Relaxed crystal structures

Ca2FeGaO5 (Pnma), relaxed in HSE06:
{"group": "Pnma", "cell": {"a": 5.408, "b": 14.621, "c": 5.609}, "sites": [["Ca", "8d", 0.0229, 0.1085, 0.4738], ["Fe", "4a", 0, 0, 0], ["Ga", "4c", 0.0477, 0.25, 0.9319], ["O", "4c", 0.3929, 0.25, 0.8703], ["O", "8d", 0.0326, 0.6427, 0.924], ["O", "8d", 0.2333, 0.5161, 0.2674]]}

Mg2FeO3 (P-3m1), relaxed in HSE06:
{"group": "P-3m1", "cell": {"a": 2.991, "c": 7.395}, "sites": [["Fe", "1a", 0, 0, 0], ["Mg", "2d", "1/3", "2/3", 0.3361], ["O", "2d", "1/3", "2/3", 0.824], ["O", "1b", 0, 0, 0.5]]}

Li2FeCrO4 (C2/m), relaxed in HSE06:
{"group": "C2/m", "cell": {"a": 9.763, "b": 2.927, "c": 5.043, "beta": 100.01}, "sites": [["Fe", "2a", 0, 0, 0], ["Cr", "2d", 0, 0.5, 0.5], ["Li", "4i", 0.2482, 0, 0.7477], ["O", "4i", 0.1122, 0, 0.3765], ["O", "4i", 0.1144, 0.5, 0.8679]]}

BaYZnFeO5 (P4mm), relaxed in HSE06:
{"group": "P4mm", "cell": {"a": 3.909, "c": 7.584}, "sites": [["Ba", "1a", 0, 0, 0], ["Y", "1a", 0, 0, 0.5262], ["Fe", "1b", 0.5, 0.5, 0.2723], ["Zn", "1b", 0.5, 0.5, 0.7558], ["O", "1b", 0.5, 0.5, 0.0271], ["O", "2c", 0.5, 0, 0.3281], ["O", "2c", 0.5, 0, 0.6985]]}

BaLaZnFeO5 (P4mm), relaxed in HSE06:
{"group": "P4mm", "cell": {"a": 3.987, "c": 7.747}, "sites": [["Ba", "1a", 0, 0, 0], ["La", "1a", 0, 0, 0.5247], ["Fe", "1b", 0.5, 0.5, 0.2617], ["Zn", "1b", 0.5, 0.5, 0.7634], ["O", "1b", 0.5, 0.5, 0.0248], ["O", "2c", 0.5, 0, 0.3148], ["O", "2c", 0.5, 0, 0.7117]]}

BaLaMgFeO5 (P4mm), relaxed in HSE06:
{"group": "P4mm", "cell": {"a": 3.978, "c": 7.738}, "sites": [["Ba", "1a", 0, 0, 0], ["La", "1a", 0, 0, 0.5211], ["Fe", "1b", 0.5, 0.5, 0.2533], ["Mg", "1b", 0.5, 0.5, 0.7581], ["O", "1b", 0.5, 0.5, 0.0154], ["O", "2c", 0.5, 0, 0.3054], ["O", "2c", 0.5, 0, 0.7043]]}

SrLaMgFeO5 (P4mm), relaxed in HSE06:
{"group": "P4mm", "cell": {"a": 3.931, "c": 7.694}, "sites": [["Sr", "1a", 0, 0, 0], ["La", "1a", 0, 0, 0.5354], ["Fe", "1b", 0.5, 0.5, 0.2684], ["Mg", "1b", 0.5, 0.5, 0.777], ["O", "1b", 0.5, 0.5, 0.0305], ["O", "2c", 0.5, 0, 0.3245], ["O", "2c", 0.5, 0, 0.7279]]}

BaAcMgFeO5 (P4mm), relaxed in HSE06:
{"group": "P4mm", "cell": {"a": 4.02, "c": 7.878}, "sites": [["Ba", "1a", 0, 0, 0], ["Ac", "1a", 0, 0, 0.522], ["Fe", "1b", 0.5, 0.5, 0.2499], ["Mg", "1b", 0.5, 0.5, 0.7667], ["O", "1b", 0.5, 0.5, 0.0179], ["O", "2c", 0.5, 0, 0.3018], ["O", "2c", 0.5, 0, 0.7148]]}

BaTbMgFeO5 (P4mm), relaxed in HSE06:
{"group": "P4mm", "cell": {"a": 3.909, "c": 7.565}, "sites": [["Ba", "1a", 0, 0, 0], ["Tb", "1a", 0, 0, 0.5227], ["Fe", "1b", 0.5, 0.5, 0.2619], ["Mg", "1b", 0.5, 0.5, 0.7492], ["O", "1b", 0.5, 0.5, 0.0156], ["O", "2c", 0.5, 0, 0.3165], ["O", "2c", 0.5, 0, 0.6927]]}

Zn2FeInO5 (P63/mmc), relaxed in HSE06:
{"group": "P6_3/mmc", "cell": {"a": 3.303, "c": 22.669}, "sites": [["In", "2a", 0, 0, 0], ["Zn", "4f", "1/3", "2/3", 0.1343], ["Fe", "2d", "1/3", "2/3", 0.75], ["O", "4f", "1/3", "2/3", 0.0474], ["O", "4f", "1/3", "2/3", 0.6612], ["O", "2c", "1/3", "2/3", 0.25]]}
